Relaxed point defects in CaB2C2 (I4/mcm)

Each is one defect in a periodic cell, named by the atoms that it adds and removes. Nearby atoms may have rearranged, and its site needn't be the most stable one. Unless it was free, the lattice is the bulk crystal's, which may come from another functional.

One C vacancy (B32C31Ca16, charge +4), relaxed in r2SCAN:
79
Lattice="5.3454 5.3454 -7.3912 5.3454 5.3454 7.3912 5.3454 -5.3454 -7.3912" pbc="T T T"
C 8.867 0.843 -11.06
C 11.541 1.813 -11.114
B 9.95 1.93 -11.099
B 8.747 -0.744 -11.036
Ca 8.032 2.703 -9.29
Ca 13.348 2.688 -9.278
B 5.979 -3.733 -7.39
C 8.949 -0.897 -7.395
B 7.574 -0.463 -7.395
B 8.762 0.75 -7.394
C 7.116 0.911 -7.389
C 9.827 1.818 -7.397
B 11.427 1.931 -7.392
B 6.054 1.994 -7.392
B 9.958 3.416 -7.392
C 11.538 3.525 -7.389
C 6.206 3.576 -7.389
C 8.875 4.502 -7.393
C 14.232 4.513 -7.393
B 7.333 4.581 -7.391
B 12.634 4.603 -7.39
Ca 5.302 0.054 -5.462
Ca 8.036 2.701 -5.492
Ca 13.35 2.687 -5.505
Ca 10.701 5.336 -5.505
Ca 5.32 5.28 -5.429
B 6.074 -1.943 -3.75
C 7.153 -0.859 -3.794
C 4.481 -1.826 -3.729
B 3.405 -0.741 -3.71
B 8.747 -0.744 -3.747
B 7.276 0.73 -3.749
C 3.526 0.848 -3.698
C 8.867 0.843 -3.718
C 6.197 1.815 -3.727
C 11.541 1.813 -3.675
B 4.603 1.932 -3.697
B 9.95 1.93 -3.686
B 6.075 3.401 -3.694
C 4.482 3.519 -3.668
C 9.827 3.52 -3.659
C 7.155 4.49 -3.69
B 8.751 4.605 -3.681
B 7.277 6.078 -3.698
C 8.872 6.193 -3.69
C 11.542 7.161 -3.668
B 9.949 7.277 -3.694
B 11.419 3.402 -3.643
C 12.499 4.486 -3.601
B 12.622 6.075 -3.644
Ca 7.948 2.641 -1.966
Ca 5.356 -0.009 -1.887
Ca 2.729 2.626 -1.929
Ca 5.374 5.355 -1.896
Ca 10.65 5.4 -1.93
B 3.449 0.726 -0.001
B 8.741 0.711 0.002
C 7.178 0.86 0.003
C 1.859 0.951 0.001
C 4.51 1.818 -0.002
B 6.119 1.93 0.001
C 9.869 1.877 0.002
B 9.594 3.315 0
B 4.686 3.382 -0.002
C 6.251 3.52 0.002
C 8.953 4.55 -0.002
B 7.265 4.648 0.001
B 8.742 6.137 -0.002
C 7.172 6.206 0.001
C 9.835 7.198 -0.005
B 9.959 8.785 -0.001
Ca 2.731 2.625 1.929
Ca 5.371 5.355 1.895
Ca 7.949 2.641 1.964
B 6.075 3.401 3.694
C 4.482 3.519 3.671
C 7.156 4.489 3.685
B 7.277 6.078 3.697
Ca 5.323 5.279 5.428

One C vacancy (B32C31Ca16, charge +2), loosely relaxed in r2SCAN:
79
Lattice="5.3454 5.3454 -7.3912 5.3454 5.3454 7.3912 5.3454 -5.3454 -7.3912" pbc="T T T"
B 8.757 -0.742 -11.061
C 8.872 0.849 -11.07
C 11.544 1.821 -11.091
B 9.952 1.933 -11.083
Ca 8.019 2.71 -9.271
B 5.939 -3.417 -7.389
C 8.94 -0.873 -7.395
B 7.525 -0.494 -7.395
B 8.768 0.75 -7.395
C 7.14 0.915 -7.39
C 9.827 1.819 -7.396
B 11.447 1.9 -7.391
B 6.061 1.994 -7.391
B 9.918 3.429 -7.393
C 11.511 3.492 -7.39
C 6.176 3.572 -7.391
C 8.837 4.534 -7.392
C 14.182 4.462 -7.39
B 12.583 4.57 -7.389
B 7.256 4.66 -7.39
Ca 5.339 0.001 -5.512
Ca 8.011 2.712 -5.512
Ca 13.355 2.668 -5.53
Ca 5.335 5.331 -5.519
Ca 10.691 5.342 -5.532
B 6.082 -1.934 -3.713
C 4.488 -1.822 -3.707
C 7.161 -0.852 -3.743
B 3.411 -0.74 -3.704
B 8.757 -0.742 -3.718
B 7.281 0.741 -3.719
C 8.873 0.849 -3.712
C 3.529 0.851 -3.699
C 6.202 1.823 -3.712
C 11.545 1.821 -3.697
B 4.607 1.934 -3.694
B 9.952 1.932 -3.698
B 6.083 3.41 -3.695
B 11.428 3.411 -3.682
C 4.49 3.523 -3.676
C 9.833 3.523 -3.684
C 7.163 4.497 -3.69
C 12.507 4.494 -3.65
B 8.757 4.606 -3.686
B 7.279 6.084 -3.697
B 12.627 6.087 -3.674
C 8.875 6.197 -3.691
C 11.546 7.167 -3.681
B 9.952 7.279 -3.695
Ca 5.339 -0.003 -1.86
Ca 10.67 -0.013 -1.873
Ca 2.684 2.662 -1.878
Ca 8.013 2.653 -1.87
Ca 5.375 5.341 -1.875
Ca 10.678 5.346 -1.881
Ca 8.018 8.017 -1.862
B 8.684 0.669 0
B 3.39 0.787 -0.001
C 7.126 0.814 0.005
C 1.785 0.959 0.001
C 4.496 1.834 -0.002
C 9.785 1.762 -0.002
B 6.086 1.914 0.002
B 9.947 3.27 -0.001
B 4.667 3.396 -0.003
C 6.246 3.509 0
C 8.975 4.45 -0.001
B 7.328 4.582 0.002
B 8.797 6.053 -0.001
C 7.197 6.164 0
C 9.845 7.166 -0.003
B 9.932 8.76 -0.002
Ca 2.674 2.661 1.876
Ca 8.002 2.657 1.87
Ca 5.386 5.339 1.875
B 6.083 3.409 3.692
C 4.49 3.523 3.677
C 7.163 4.497 3.688
B 7.279 6.084 3.691

One C vacancy (B32C31Ca16, charge +3, atomic moments summing to 0.5 μB), relaxed in r2SCAN:
79
Lattice="5.3454 5.3454 -7.3912 5.3454 5.3454 7.3912 5.3454 -5.3454 -7.3912" pbc="T T T"
B 8.751 -0.742 -11.052
C 8.869 0.847 -11.069
C 11.543 1.817 -11.105
B 9.951 1.932 -11.096
Ca 8.025 2.702 -9.283
Ca 13.355 2.679 -9.268
B 5.976 -3.626 -7.39
C 8.935 -0.885 -7.396
B 7.526 -0.495 -7.394
B 8.76 0.744 -7.394
C 7.132 0.914 -7.389
C 9.826 1.815 -7.397
B 11.433 1.922 -7.392
B 6.06 1.993 -7.392
B 9.944 3.416 -7.392
C 11.529 3.514 -7.389
C 6.193 3.573 -7.389
C 8.863 4.51 -7.393
C 14.212 4.495 -7.393
B 7.307 4.607 -7.391
B 12.614 4.594 -7.39
Ca 5.317 0.03 -5.487
Ca 8.029 2.701 -5.499
Ca 13.357 2.678 -5.515
Ca 5.327 5.299 -5.465
Ca 10.693 5.341 -5.514
C 7.157 -0.856 -3.762
B 6.078 -1.939 -3.733
C 4.484 -1.824 -3.717
B 3.409 -0.739 -3.707
B 8.751 -0.742 -3.731
B 7.279 0.735 -3.729
C 8.87 0.847 -3.71
C 3.529 0.85 -3.698
C 6.2 1.82 -3.715
C 11.543 1.817 -3.685
B 4.606 1.934 -3.695
B 9.951 1.931 -3.689
B 6.079 3.406 -3.692
B 11.423 3.406 -3.661
C 4.486 3.522 -3.673
C 9.83 3.522 -3.671
C 7.16 4.493 -3.691
B 8.755 4.607 -3.685
B 7.279 6.081 -3.697
B 12.624 6.081 -3.663
C 8.874 6.196 -3.69
C 11.545 7.165 -3.681
B 9.951 7.279 -3.696
C 12.503 4.49 -3.633
Ca 5.351 -0.004 -1.878
Ca 2.705 2.645 -1.906
Ca 7.976 2.656 -1.917
Ca 5.375 5.348 -1.886
Ca 10.665 5.375 -1.905
B 3.43 0.744 -0.001
B 8.719 0.697 0.001
C 7.158 0.846 0.004
C 1.834 0.937 0.002
C 4.502 1.825 -0.003
C 9.837 1.83 0
B 6.102 1.926 0.001
B 9.753 3.316 0
B 4.668 3.39 -0.002
C 6.24 3.518 0.002
C 8.939 4.505 -0.002
B 7.282 4.624 0
B 8.761 6.103 -0.001
C 7.179 6.193 0.002
C 9.84 7.183 -0.004
B 9.947 8.775 -0.001
Ca 2.709 2.644 1.905
Ca 7.978 2.656 1.916
Ca 5.37 5.348 1.885
B 6.079 3.406 3.691
C 4.485 3.522 3.676
C 7.16 4.493 3.685
B 7.279 6.081 3.696
Ca 5.331 5.299 5.464

One Ca vacancy (B32C32Ca15, charge -2), relaxed in r2SCAN:
79
Lattice="5.3454 5.3454 -7.3912 5.3454 5.3454 7.3912 5.3454 -5.3454 -7.3912" pbc="T T T"
B 8.779 -0.727 -11.069
B 9.967 1.906 -11.07
C 8.866 0.851 -11.004
C 11.547 1.825 -11.005
Ca 8.016 -2.67 -9.241
Ca 8.016 2.673 -9.243
C 6.203 3.514 -7.478
C 14.212 4.488 -7.479
B 6.067 -3.44 -7.416
C 6.198 -1.831 -7.385
C 8.872 -0.857 -7.373
B 7.275 -0.752 -7.373
B 8.754 0.738 -7.376
C 7.16 0.844 -7.379
C 9.832 1.82 -7.371
B 6.088 1.936 -7.421
B 11.428 1.929 -7.378
B 9.943 3.413 -7.375
C 11.54 3.521 -7.386
C 8.867 4.494 -7.391
B 7.255 4.619 -7.415
B 12.631 4.596 -7.422
Ca 5.344 -0.001 -5.546
Ca 7.963 2.724 -5.545
Ca 10.689 5.345 -5.547
B 6.088 -1.942 -3.673
C 4.488 -1.83 -3.703
C 7.161 -0.852 -3.714
B 3.414 -0.751 -3.719
B 8.755 -0.745 -3.718
B 7.275 0.744 -3.72
C 3.528 0.845 -3.709
C 8.872 0.85 -3.719
C 6.2 1.824 -3.708
C 11.548 1.82 -3.728
B 4.6 1.936 -3.672
B 9.951 1.929 -3.714
B 6.067 3.433 -3.677
B 11.437 3.413 -3.719
C 9.839 3.522 -3.703
C 12.513 4.494 -3.708
B 8.749 4.596 -3.671
B 7.254 6.066 -3.679
B 12.63 6.088 -3.671
C 8.866 6.191 -3.702
C 11.54 7.163 -3.707
B 9.943 7.271 -3.717
C 4.486 3.514 -3.609
C 7.168 4.487 -3.616
Ca 5.346 -0.003 -1.852
Ca 8.011 2.664 -1.853
Ca 5.345 5.34 -1.895
Ca 10.692 5.344 -1.852
Ca 8.021 8.012 -1.85
C 1.824 0.851 -0.087
C 9.833 1.825 -0.093
B 3.404 0.743 -0.031
B 8.78 0.721 -0.023
C 7.168 0.845 0.005
C 4.495 1.817 0.001
B 6.092 1.926 0.016
B 4.606 3.41 0.012
B 9.944 3.403 -0.03
C 6.202 3.519 0.026
C 8.873 4.495 0.008
B 7.28 4.6 0.017
B 8.758 6.091 0.017
C 7.161 6.195 0.022
C 9.834 7.169 0.002
B 9.968 8.778 -0.024
Ca 2.619 2.614 1.844
Ca 8.071 2.614 1.844
Ca 5.341 5.341 1.845
Ca 8.074 8.068 1.844
B 6.083 3.411 3.677
C 4.486 3.519 3.668
C 7.162 4.489 3.668
B 7.28 6.084 3.673
Ca 5.345 5.339 5.585

One B vacancy (B31C32Ca16, charge -3), loosely relaxed in r2SCAN:
79
Lattice="5.3454 5.3454 -7.3912 5.3454 5.3454 7.3912 5.3454 -5.3454 -7.3912" pbc="T T T"
Ca 10.683 0.016 -12.922
B 8.764 -0.74 -11.091
C 8.878 0.86 -11.096
C 11.552 1.827 -11.096
B 9.957 1.937 -11.091
Ca 8.016 2.677 -9.243
Ca 7.994 -2.566 -9.115
B 6.056 -3.424 -7.389
C 9.053 -0.863 -7.403
B 8.629 0.613 -7.4
C 7.14 1.02 -7.396
C 9.775 1.776 -7.401
B 11.391 1.887 -7.393
B 6.086 2.039 -7.392
B 9.897 3.374 -7.396
C 11.497 3.476 -7.389
C 6.13 3.625 -7.386
C 8.848 4.483 -7.397
C 14.158 4.463 -7.393
B 7.254 4.645 -7.396
B 12.57 4.55 -7.392
C 6.142 -1.884 -7.34
Ca 7.996 -2.568 -5.669
Ca 5.463 -0.026 -5.674
Ca 8.028 2.677 -5.546
Ca 10.657 5.339 -5.518
B 6.093 -1.924 -3.706
C 4.499 -1.813 -3.707
C 7.17 -0.847 -3.683
B 3.429 -0.732 -3.721
B 8.764 -0.74 -3.692
B 7.282 0.75 -3.68
C 3.536 0.859 -3.704
C 8.879 0.861 -3.69
C 6.208 1.827 -3.685
C 11.553 1.827 -3.688
B 4.609 1.934 -3.695
B 9.956 1.937 -3.693
B 6.096 3.425 -3.7
B 11.438 3.422 -3.685
C 4.496 3.531 -3.701
C 9.844 3.533 -3.681
C 7.172 4.502 -3.707
C 12.515 4.498 -3.706
B 8.774 4.614 -3.671
B 7.287 6.102 -3.714
B 12.627 6.095 -3.713
C 8.882 6.205 -3.687
C 11.553 7.173 -3.712
B 9.954 7.279 -3.698
Ca 5.322 -0.005 -1.875
Ca 10.692 0.017 -1.862
Ca 8.035 2.663 -1.854
Ca 8.005 7.999 -1.879
Ca 5.355 5.342 -1.845
Ca 10.814 5.326 -1.719
B 3.419 0.749 -0.004
B 8.718 0.702 -0.005
C 7.13 0.792 -0.001
C 1.828 0.87 -0.008
C 4.52 1.805 -0.004
C 9.785 1.761 -0.015
B 6.104 1.885 0.001
B 4.714 3.418 -0.001
B 9.941 3.383 0.004
C 6.301 3.462 0.01
C 8.891 4.491 -0.007
B 7.318 4.584 -0.004
B 8.762 6.084 -0.002
C 7.149 6.177 -0.001
C 9.817 7.192 -0.004
B 9.904 8.78 -0.001
Ca 5.343 5.343 1.836
Ca 8.043 2.664 1.855
Ca 8.013 7.999 1.874
B 6.095 3.425 3.695
C 4.496 3.531 3.7
C 7.171 4.502 3.698
B 7.287 6.102 3.712

One B vacancy (B31C32Ca16, charge -1, atomic moments summing to 1.2 μB), relaxed in r2SCAN:
79
Lattice="5.3454 5.3454 -7.3912 5.3454 5.3454 7.3912 5.3454 -5.3454 -7.3912" pbc="T T T"
Ca 10.673 0.014 -12.946
B 8.762 -0.74 -11.088
C 8.877 0.853 -11.084
C 11.551 1.827 -11.101
B 9.957 1.936 -11.092
Ca 8.024 2.699 -9.266
Ca 7.976 -2.586 -9.148
B 6.045 -3.408 -7.393
C 6.161 -1.858 -7.381
C 9.07 -0.805 -7.397
B 8.695 0.68 -7.395
C 7.213 1.057 -7.392
C 9.807 1.793 -7.397
B 11.413 1.901 -7.392
B 6.069 1.99 -7.392
B 9.917 3.388 -7.393
C 11.515 3.49 -7.389
C 6.153 3.579 -7.389
C 8.854 4.486 -7.396
C 14.175 4.459 -7.395
B 7.258 4.628 -7.393
B 12.585 4.565 -7.392
Ca 7.976 -2.586 -5.638
Ca 5.436 -0.043 -5.644
Ca 8.029 2.699 -5.519
Ca 10.669 5.339 -5.538
B 6.089 -1.927 -3.701
C 4.498 -1.817 -3.705
C 7.168 -0.846 -3.695
B 3.424 -0.732 -3.717
B 8.762 -0.74 -3.697
B 7.281 0.747 -3.692
C 3.534 0.855 -3.7
C 8.877 0.854 -3.697
C 6.205 1.827 -3.692
C 11.551 1.827 -3.688
B 4.61 1.934 -3.697
B 9.956 1.935 -3.692
B 6.093 3.421 -3.697
B 11.435 3.419 -3.692
C 4.496 3.527 -3.696
C 9.844 3.528 -3.683
C 7.171 4.502 -3.705
C 12.513 4.499 -3.701
B 8.769 4.613 -3.675
B 7.289 6.097 -3.716
B 12.627 6.092 -3.701
C 8.88 6.2 -3.687
C 11.551 7.173 -3.707
B 9.956 7.279 -3.696
Ca 5.327 -0.006 -1.856
Ca 5.377 5.356 -1.868
Ca 8.014 8 -1.862
Ca 10.677 0.014 -1.839
Ca 8.027 2.657 -1.834
Ca 10.782 5.301 -1.75
B 3.394 0.746 -0.002
B 8.719 0.703 -0.002
C 7.125 0.808 0.001
C 1.806 0.86 -0.001
C 4.486 1.815 -0.004
C 9.781 1.762 -0.006
B 6.08 1.899 -0.001
B 4.658 3.395 -0.001
B 9.95 3.373 -0.001
C 6.254 3.486 0.002
C 8.877 4.472 -0.003
B 7.298 4.585 -0.001
B 8.761 6.065 -0.001
C 7.16 6.182 0.002
C 9.828 7.161 -0.004
B 9.916 8.757 -0.002
Ca 8.031 2.655 1.833
Ca 5.372 5.354 1.864
Ca 8.018 8 1.86
B 6.092 3.421 3.693
C 4.496 3.527 3.698
C 7.17 4.502 3.697
B 7.289 6.097 3.714

One interstitial C atom (B32C33Ca16, charge +2), loosely relaxed in r2SCAN:
81
Lattice="5.3454 5.3454 -7.3912 5.3454 5.3454 7.3912 5.3454 -5.3454 -7.3912" pbc="T T T"
Ca 10.627 -0.004 -12.871
B 8.748 -0.742 -11.079
C 8.871 0.852 -11.076
C 11.541 1.826 -11.105
B 9.945 1.941 -11.085
Ca 10.677 0.008 -9.255
Ca 7.987 2.721 -9.299
Ca 13.359 2.676 -9.258
B 6.078 -3.409 -7.432
C 6.223 -1.85 -7.421
B 7.294 -0.757 -7.42
C 8.879 -0.839 -7.413
C 7.152 0.837 -7.41
B 8.736 0.756 -7.424
C 9.807 1.848 -7.423
B 6.063 1.895 -7.388
B 11.418 1.944 -7.422
B 9.953 3.408 -7.423
C 6.16 3.491 -7.35
C 11.516 3.546 -7.417
C 14.205 4.488 -7.422
B 12.607 4.623 -7.423
C 8.828 4.529 -7.295
B 7.209 4.537 -7.2
Ca 5.374 -0.022 -5.576
Ca 10.663 0.018 -5.572
Ca 13.34 2.697 -5.572
Ca 8.013 -2.605 -5.478
Ca 8.01 2.606 -5.478
Ca 10.752 5.346 -5.479
C 3.528 0.854 -3.892
B 3.399 -0.731 -3.83
B 4.6 1.931 -3.779
B 6.071 -1.928 -3.693
C 4.476 -1.814 -3.704
C 7.155 -0.85 -3.678
B 8.756 -0.736 -3.683
B 7.273 0.733 -3.683
C 8.873 0.848 -3.677
C 6.197 1.819 -3.704
C 11.551 1.815 -3.708
B 9.957 1.928 -3.69
B 6.079 3.41 -3.701
B 11.429 3.406 -3.694
C 4.481 3.52 -3.714
C 9.834 3.519 -3.709
C 7.156 4.493 -3.706
C 12.505 4.492 -3.684
B 8.754 4.605 -3.705
B 7.274 6.085 -3.707
B 12.627 6.087 -3.691
C 8.872 6.197 -3.703
C 11.548 7.17 -3.718
B 9.95 7.279 -3.697
Ca 5.292 0.032 -1.921
Ca 2.703 2.625 -1.908
Ca 8.024 2.669 -1.866
Ca 10.691 5.338 -1.862
C 2.675 -0.008 -1.019
B 8.769 0.723 -0.037
C 7.171 0.858 -0.028
C 9.86 1.799 -0.034
C 4.525 1.853 0.036
B 6.114 1.948 0.007
B 4.621 3.448 0.002
B 9.958 3.402 -0.034
C 6.204 3.534 -0.016
C 8.878 4.486 -0.037
B 7.286 4.616 -0.027
B 8.743 6.075 -0.027
C 7.151 6.204 -0.034
C 9.825 7.157 -0.014
B 9.916 8.742 0.006
C 1.856 0.812 0.092
B 3.474 0.809 0.184
Ca 8.033 2.65 1.817
C 7.154 4.494 3.5
B 6.084 3.413 3.612
B 7.283 6.08 3.557
C 4.488 3.526 3.689
Ca 5.383 5.313 5.473

One interstitial C atom (B32C33Ca16, charge +4), loosely relaxed in r2SCAN:
81
Lattice="5.3454 5.3454 -7.3912 5.3454 5.3454 7.3912 5.3454 -5.3454 -7.3912" pbc="T T T"
B 8.741 -0.724 -11.122
C 8.849 0.888 -11.086
C 11.51 1.855 -10.98
B 9.965 1.858 -10.918
Ca 8.014 -2.59 -9.286
Ca 7.743 2.327 -9.217
C 8.947 4.409 -8.11
B 7.226 4.632 -7.616
B 10.053 3.306 -7.485
B 6.088 -3.417 -7.43
C 6.212 -1.848 -7.371
C 6.26 3.505 -7.411
C 14.249 4.494 -7.364
C 8.868 -0.884 -7.343
B 7.28 -0.768 -7.346
B 8.746 0.706 -7.325
C 7.151 0.816 -7.304
C 9.824 1.797 -7.304
B 6.074 1.909 -7.32
B 11.43 1.935 -7.332
C 11.573 3.537 -7.315
B 12.657 4.616 -7.323
Ca 5.339 -0.012 -5.559
Ca 5.364 5.362 -5.557
Ca 10.673 -0.004 -5.547
Ca 8.004 2.676 -5.509
Ca 13.366 2.69 -5.548
Ca 10.699 5.359 -5.518
B 7.288 0.767 -3.76
C 3.516 0.897 -3.767
C 6.204 1.852 -3.76
B 12.591 6.077 -3.759
C 11.513 7.161 -3.757
C 7.126 -0.829 -3.697
B 8.74 -0.727 -3.719
C 8.863 0.859 -3.747
C 11.528 1.844 -3.71
B 9.937 1.947 -3.721
B 4.612 1.967 -3.736
B 6.075 3.443 -3.728
B 11.416 3.425 -3.725
C 9.82 3.541 -3.714
C 4.49 3.554 -3.728
C 7.143 4.524 -3.718
C 12.504 4.505 -3.739
B 8.743 4.626 -3.719
B 7.266 6.092 -3.669
C 8.848 6.212 -3.709
B 9.922 7.283 -3.709
B 3.27 -0.603 -3.573
B 6.155 -1.945 -3.528
C 4.475 -1.803 -3.1
C 3.904 -1.234 -2.021
Ca 10.606 0.012 -1.9
Ca 5.692 0.273 -1.823
Ca 8.061 2.712 -1.839
Ca 5.342 5.281 -1.795
Ca 10.646 5.304 -1.842
Ca 8.082 8.009 -1.787
C 1.848 0.822 -0.16
B 3.379 0.797 -0.227
B 8.783 0.74 0.03
C 4.512 1.76 -0.03
C 9.857 1.811 0
B 4.615 3.388 0.026
B 9.956 3.403 0.032
C 6.194 3.514 0.043
C 8.875 4.487 0.038
B 7.279 4.606 0.026
B 8.76 6.084 0.025
C 7.164 6.193 -0.021
B 9.973 8.749 0.025
C 7.199 0.864 0.091
B 6.113 1.942 0.063
C 9.844 7.168 0.054
Ca 8.018 2.679 1.84
Ca 2.658 2.652 1.85
C 7.112 4.505 3.621
B 7.249 6.114 3.621
B 6.045 3.408 3.657
C 4.46 3.527 3.697

One interstitial C atom (B32C33Ca16, charge -2), loosely relaxed in r2SCAN:
81
Lattice="5.3454 5.3454 -7.3912 5.3454 5.3454 7.3912 5.3454 -5.3454 -7.3912" pbc="T T T"
B 9.965 1.92 -11.15
B 8.77 -0.753 -11.118
C 8.885 0.837 -11.133
C 11.56 1.806 -11.126
Ca 10.675 0.003 -9.251
Ca 8 2.629 -9.311
C 8.797 4.568 -8.179
B 6.094 -3.419 -7.415
C 6.201 -1.821 -7.416
C 8.872 -0.864 -7.416
B 7.281 -0.753 -7.415
C 7.157 0.837 -7.416
B 8.742 0.752 -7.415
B 6.085 1.927 -7.414
C 9.784 1.863 -7.415
B 11.379 1.97 -7.41
C 6.202 3.482 -7.417
B 9.851 3.506 -7.413
C 11.501 3.57 -7.416
C 14.222 4.483 -7.415
B 7.316 4.586 -7.416
B 12.612 4.612 -7.415
C 8.798 4.57 -6.654
Ca 5.353 -0.003 -5.599
Ca 10.685 0.001 -5.585
Ca 13.35 2.666 -5.586
Ca 5.407 5.332 -5.599
Ca 7.994 2.623 -5.523
Ca 10.756 5.366 -5.528
B 6.096 -1.947 -3.759
C 4.505 -1.837 -3.812
B 3.424 -0.754 -3.78
C 3.538 0.84 -3.786
C 7.174 -0.862 -3.737
B 8.769 -0.755 -3.716
B 7.292 0.729 -3.72
C 8.886 0.834 -3.703
C 6.209 1.81 -3.727
C 11.558 1.807 -3.715
B 4.613 1.921 -3.745
B 9.964 1.92 -3.681
B 6.093 3.409 -3.7
B 11.443 3.398 -3.687
C 4.504 3.514 -3.728
C 7.175 4.483 -3.656
C 12.523 4.483 -3.706
B 8.77 4.589 -3.667
B 7.295 6.073 -3.691
B 12.636 6.073 -3.727
C 8.886 6.183 -3.655
C 11.557 7.158 -3.719
B 9.959 7.265 -3.692
C 9.853 3.508 -3.637
Ca 5.391 0.019 -1.912
Ca 2.702 2.617 -1.851
Ca 8.013 8.013 -1.859
Ca 8.022 2.67 -1.845
Ca 10.7 5.341 -1.846
B 3.43 0.704 -0.026
B 8.767 0.741 -0.028
C 1.801 0.867 -0.024
C 7.181 0.863 -0.024
C 4.531 1.82 -0.023
C 9.831 1.825 -0.026
B 6.096 1.937 -0.027
B 4.611 3.397 -0.027
B 9.947 3.424 -0.027
C 6.215 3.54 -0.024
C 8.866 4.505 -0.028
B 7.259 4.626 -0.021
B 8.744 6.095 -0.027
C 7.122 6.225 -0.025
C 9.814 7.151 -0.025
B 9.961 8.747 -0.027
Ca 2.691 2.614 1.799
Ca 8.012 2.681 1.791
B 6.091 3.411 3.648
C 7.174 4.483 3.606
B 7.294 6.074 3.624
C 4.501 3.511 3.673
Ca 5.395 5.326 5.546

One interstitial C atom (B32C33Ca16, charge +1, atomic moments summing to 0.5 μB), loosely relaxed in r2SCAN:
81
Lattice="5.3454 5.3454 -7.3912 5.3454 5.3454 7.3912 5.3454 -5.3454 -7.3912" pbc="T T T"
Ca 10.641 -0.013 -12.891
B 8.75 -0.741 -11.08
C 8.87 0.853 -11.073
C 11.541 1.826 -11.103
B 9.944 1.938 -11.087
Ca 10.676 0.005 -9.253
Ca 7.972 2.742 -9.279
Ca 13.358 2.675 -9.256
B 6.078 -3.411 -7.408
C 6.22 -1.848 -7.421
B 7.294 -0.756 -7.423
C 8.88 -0.837 -7.418
C 7.15 0.837 -7.415
B 8.736 0.756 -7.426
C 9.81 1.848 -7.422
B 6.063 1.903 -7.392
B 11.419 1.94 -7.42
B 9.952 3.41 -7.406
C 11.517 3.544 -7.414
C 14.202 4.485 -7.421
B 12.607 4.62 -7.422
C 6.156 3.479 -7.343
B 7.212 4.539 -7.219
C 8.833 4.531 -7.245
Ca 5.371 -0.016 -5.581
Ca 10.667 0.014 -5.58
Ca 13.336 2.694 -5.578
Ca 8.026 -2.62 -5.498
Ca 7.995 2.62 -5.497
Ca 10.741 5.359 -5.499
C 3.527 0.854 -3.901
B 3.4 -0.733 -3.833
B 4.599 1.929 -3.776
B 6.074 -1.927 -3.698
C 4.477 -1.814 -3.705
C 7.155 -0.848 -3.682
B 8.757 -0.736 -3.684
B 7.273 0.736 -3.687
C 8.874 0.848 -3.681
C 6.195 1.819 -3.701
C 11.552 1.814 -3.709
B 9.956 1.927 -3.694
B 6.078 3.411 -3.696
B 11.43 3.407 -3.698
C 4.481 3.519 -3.717
C 9.834 3.52 -3.708
C 7.157 4.492 -3.704
C 12.506 4.492 -3.682
B 8.754 4.605 -3.705
B 7.275 6.085 -3.709
B 12.625 6.086 -3.692
C 8.872 6.198 -3.702
C 11.548 7.17 -3.719
B 9.951 7.28 -3.693
Ca 5.269 0.045 -1.898
Ca 2.719 2.602 -1.889
Ca 8.025 2.669 -1.866
Ca 10.689 5.342 -1.861
C 2.672 -0.008 -1.024
B 8.768 0.725 -0.035
C 7.173 0.86 -0.028
C 9.858 1.8 -0.029
C 4.528 1.866 0.041
B 6.112 1.952 -0.002
B 4.621 3.442 -0.007
B 9.956 3.405 -0.034
C 6.213 3.537 -0.03
C 8.88 4.487 -0.035
B 7.286 4.612 -0.03
B 8.744 6.078 -0.031
C 7.15 6.203 -0.034
C 9.816 7.152 -0.028
B 9.917 8.738 -0.002
C 1.852 0.813 0.141
B 3.471 0.806 0.165
Ca 8.03 2.651 1.813
C 7.156 4.492 3.49
B 6.085 3.414 3.613
B 7.283 6.078 3.554
C 4.489 3.527 3.692
Ca 5.407 5.298 5.495

One interstitial C atom (B32C33Ca16, charge +3, atomic moments summing to 0.6 μB), loosely relaxed in r2SCAN:
81
Lattice="5.3454 5.3454 -7.3912 5.3454 5.3454 7.3912 5.3454 -5.3454 -7.3912" pbc="T T T"
B 8.749 -0.715 -11.131
C 8.858 0.889 -11.079
C 11.531 1.836 -11.017
B 9.977 1.879 -10.893
Ca 8.008 -2.601 -9.293
Ca 7.779 2.343 -9.209
C 8.962 4.396 -8.094
B 7.248 4.636 -7.615
B 10.029 3.327 -7.484
B 6.088 -3.415 -7.432
C 6.211 -1.845 -7.37
C 6.267 3.507 -7.407
C 14.253 4.492 -7.368
C 8.871 -0.889 -7.349
B 7.281 -0.768 -7.34
B 8.755 0.703 -7.321
C 7.157 0.815 -7.302
C 9.833 1.797 -7.32
B 6.08 1.906 -7.325
B 11.435 1.927 -7.35
C 11.568 3.529 -7.326
B 12.658 4.608 -7.327
Ca 13.37 2.688 -5.556
Ca 5.363 5.363 -5.551
Ca 5.315 -0.004 -5.526
Ca 10.67 -0.003 -5.55
Ca 8 2.659 -5.512
Ca 10.704 5.37 -5.519
B 7.281 0.762 -3.752
C 3.5 0.925 -3.782
B 12.597 6.084 -3.751
C 7.124 -0.836 -3.698
B 8.731 -0.733 -3.728
C 8.86 0.856 -3.743
C 6.199 1.847 -3.744
B 9.934 1.946 -3.726
C 11.522 1.851 -3.722
B 4.6 1.975 -3.734
B 6.078 3.437 -3.727
B 11.418 3.428 -3.729
C 9.82 3.54 -3.727
C 4.493 3.562 -3.734
C 7.15 4.513 -3.714
C 12.505 4.51 -3.741
B 8.746 4.621 -3.722
B 7.276 6.086 -3.684
C 8.859 6.206 -3.707
C 11.52 7.169 -3.741
B 9.929 7.282 -3.711
B 6.139 -1.957 -3.512
B 3.251 -0.58 -3.472
C 4.519 -1.856 -3.06
C 3.804 -1.133 -2.102
Ca 10.62 0.01 -1.909
Ca 5.675 0.237 -1.819
Ca 8.055 2.714 -1.843
Ca 5.36 5.282 -1.799
Ca 10.652 5.303 -1.844
Ca 8.076 8.006 -1.795
C 1.843 0.825 -0.156
B 3.377 0.765 -0.228
B 8.781 0.739 0.04
C 4.508 1.752 -0.032
C 9.855 1.811 0.005
B 4.612 3.379 0.028
B 9.957 3.402 0.03
C 6.194 3.509 0.039
C 8.878 4.485 0.032
B 7.28 4.601 0.021
B 8.764 6.082 0.021
C 7.169 6.188 -0.022
C 9.85 7.167 0.044
B 9.981 8.752 0.026
C 7.198 0.857 0.09
B 6.112 1.936 0.062
Ca 2.665 2.648 1.853
Ca 8.018 2.695 1.874
C 7.089 4.523 3.606
B 7.245 6.121 3.602
B 6.04 3.421 3.664
C 4.452 3.524 3.694
